Relaxed surfaces of Ni4Co2Ge3 (P63/mcm)

Miller indices refer to the conventional cell with roughly a = 6.8 Å, c = 5.0 Å. A slab's termination, or an adsorbate's site, needn't be the most stable one. Unless it was free, the lattice is the bulk crystal's, which may come from another functional.

A (10-10) slab (8 Co, 12 Ge and 16 Ni atoms, net moment 0.1 μB), relaxed in RPBE with the first 12 atoms held:
36
Lattice="5.1369 0 0 0 7.0272 0 0 0 24.2013" pbc="T T F"
Ge 1.284 1.129 11.106
Ni 3.853 1.216 11.106
Ni 0 3.514 11.106
Ni 2.568 3.514 11.106
Ni 1.284 5.811 11.106
Ge 3.853 5.898 11.106
Co 0 0 13.134
Co 2.568 0 13.134
Ni 1.284 2.365 13.096
Ni 3.853 4.663 13.096
Ge 3.853 2.321 13.171
Ge 1.284 4.706 13.171
Ge 1.284 1.386 6.899
Ge 3.853 5.641 6.899
Ni 3.853 1.017 6.952
Ni 1.284 6.011 6.952
Co 0 3.514 7.203
Co 2.568 3.514 7.203
Ge 3.853 2.273 8.976
Ge 1.284 4.754 8.976
Co 0 0 9.077
Co 2.568 0 9.077
Ni 1.284 2.352 9.149
Ni 3.853 4.675 9.149
Ni 3.853 1.154 15.145
Ni 1.284 5.873 15.145
Ge 1.284 1.243 15.217
Co 0 3.514 15.16
Co 2.568 3.514 15.16
Ge 3.853 5.784 15.217
Ni 0 0 17.032
Ni 2.568 0 17.032
Ni 1.284 2.49 17.257
Ni 3.853 4.537 17.257
Ge 3.853 2.136 17.357
Ge 1.284 4.892 17.357

A (10-10) slab with H added as an adsorbate (8 Co, 12 Ge, 1 H and 16 Ni atoms, net moment 0.2 μB), relaxed in RPBE with the first 24 atoms held:
37
Lattice="5.1369 0 0 0 7.0272 0 0 0 24.2013" pbc="T T F"
Ge 1.284 1.386 5.649
Ge 3.853 5.641 5.649
Ni 3.853 1.017 5.702
Ni 1.284 6.011 5.702
Co 0 3.514 5.953
Co 2.568 3.514 5.953
Ge 3.853 2.273 7.726
Ge 1.284 4.754 7.726
Co 0 0 7.827
Co 2.568 0 7.827
Ni 1.284 2.352 7.899
Ni 3.853 4.675 7.899
Ge 1.284 1.129 9.856
Ni 3.853 1.216 9.856
Ni 0 3.514 9.856
Ni 2.568 3.514 9.856
Ni 1.284 5.811 9.856
Ge 3.853 5.898 9.856
Ni 1.284 2.365 11.846
Ni 3.853 4.663 11.846
Co 0 0 11.884
Co 2.568 0 11.884
Ge 3.853 2.321 11.921
Ge 1.284 4.706 11.921
Ni 3.853 1.117 13.891
Ge 1.284 1.22 13.914
Co 0.002 3.49 13.94
Co 2.567 3.49 13.94
Ni 1.284 5.865 13.902
Ge 3.853 5.776 13.979
Ni 0.016 0.029 15.861
Ni 2.553 0.029 15.861
Ge 3.853 2.183 16.035
Ni 1.284 2.373 16.027
Ni 3.853 4.582 16.017
Ge 1.284 4.821 16.074
H 1.284 0.809 16.762

A (10-10) slab with H added as an adsorbate (8 Co, 12 Ge, 1 H and 16 Ni atoms, net moment 0.1 μB), relaxed in RPBE with the first 24 atoms held:
37
Lattice="5.1369 0 0 0 7.0272 0 0 0 24.2013" pbc="T T F"
Ge 3.853 2.136 5.594
Ge 1.284 4.892 5.594
Ni 1.284 2.49 5.694
Ni 3.853 4.537 5.694
Ni 0 0 5.919
Ni 2.568 0 5.919
Ge 1.284 1.243 7.734
Ge 3.853 5.784 7.734
Ni 3.853 1.154 7.807
Co 0 3.514 7.791
Co 2.568 3.514 7.791
Ni 1.284 5.873 7.807
Co 0 0 9.817
Co 2.568 0 9.817
Ge 3.853 2.321 9.781
Ge 1.284 4.706 9.781
Ni 1.284 2.365 9.856
Ni 3.853 4.663 9.856
Ge 1.284 1.129 11.846
Ni 3.853 1.216 11.846
Ni 0 3.514 11.846
Ni 2.568 3.514 11.846
Ni 1.284 5.811 11.846
Ge 3.853 5.898 11.846
Ni 1.284 2.34 13.811
Ni 3.853 4.64 13.802
Ge 1.284 4.727 13.921
Co 0.001 7 13.892
Co 2.567 7 13.892
Ge 3.853 2.257 13.993
Co 0.011 3.535 15.801
Co 2.558 3.535 15.801
Ni 3.853 1.038 16.019
Ge 1.284 1.33 16.026
Ge 3.853 5.683 15.976
Ni 1.284 5.913 16.022
H 1.284 4.327 16.74

A (10-10) slab with CH3 added as an adsorbate (1 C, 8 Co, 12 Ge, 3 H and 16 Ni atoms), relaxed in RPBE with the first 24 atoms held:
40
Lattice="5.1369 0 0 0 7.0272 0 0 0 24.2013" pbc="T T F"
Ge 3.853 2.136 5.594
Ge 1.284 4.892 5.594
Ni 1.284 2.49 5.694
Ni 3.853 4.537 5.694
Ni 0 0 5.919
Ni 2.568 0 5.919
Ge 1.284 1.243 7.734
Ge 3.853 5.784 7.734
Ni 3.853 1.154 7.807
Co 0 3.514 7.791
Co 2.568 3.514 7.791
Ni 1.284 5.873 7.807
Co 0 0 9.817
Co 2.568 0 9.817
Ge 3.853 2.321 9.781
Ge 1.284 4.706 9.781
Ni 1.284 2.365 9.856
Ni 3.853 4.663 9.856
Ge 1.284 1.129 11.846
Ni 3.853 1.216 11.846
Ni 0 3.514 11.846
Ni 2.568 3.514 11.846
Ni 1.284 5.811 11.846
Ge 3.853 5.898 11.846
Ni 1.284 2.366 13.816
Ni 3.853 4.62 13.784
Ge 1.284 4.744 13.937
Co 0.007 7.004 13.899
Co 2.561 7.004 13.899
Ge 3.853 2.265 13.981
Co 0.009 3.567 15.829
Co 2.559 3.567 15.829
Ge 3.853 5.745 15.877
Ni 3.853 1.087 16.008
Ge 1.284 1.305 15.969
Ni 1.284 5.886 16.065
C 1.284 4.287 17.527
H 0.394 3.745 17.914
H 2.174 3.745 17.914
H 1.284 5.276 18.043

A (10-10) slab with CH3 added as an adsorbate (1 C, 8 Co, 12 Ge, 3 H and 16 Ni atoms, net moment 0.2 μB), relaxed in RPBE with the first 24 atoms held:
40
Lattice="5.1369 0 0 0 7.0272 0 0 0 24.2013" pbc="T T F"
Ge 1.284 1.386 5.649
Ge 3.853 5.641 5.649
Ni 3.853 1.017 5.702
Ni 1.284 6.011 5.702
Co 0 3.514 5.953
Co 2.568 3.514 5.953
Ge 3.853 2.273 7.726
Ge 1.284 4.754 7.726
Co 0 0 7.827
Co 2.568 0 7.827
Ni 1.284 2.352 7.899
Ni 3.853 4.675 7.899
Ge 1.284 1.129 9.856
Ni 3.853 1.216 9.856
Ni 0 3.514 9.856
Ni 2.568 3.514 9.856
Ni 1.284 5.811 9.856
Ge 3.853 5.898 9.856
Ni 1.284 2.365 11.846
Ni 3.853 4.663 11.846
Co 0 0 11.884
Co 2.568 0 11.884
Ge 3.853 2.321 11.921
Ge 1.284 4.706 11.921
Ni 3.848 1.098 13.881
Ge 1.281 1.232 13.932
Co 0.009 3.487 13.937
Co 2.563 3.491 13.944
Ni 1.28 5.885 13.91
Ge 3.85 5.785 13.968
Ni 0.016 0.064 15.892
Ni 2.555 0.056 15.888
Ge 3.851 2.255 15.938
Ni 3.879 4.636 16.001
Ge 1.304 4.785 16.023
Ni 1.284 2.339 16.078
C 1.277 0.805 17.591
H 0.387 0.253 17.963
H 2.168 0.259 17.966
H 1.271 1.781 18.123
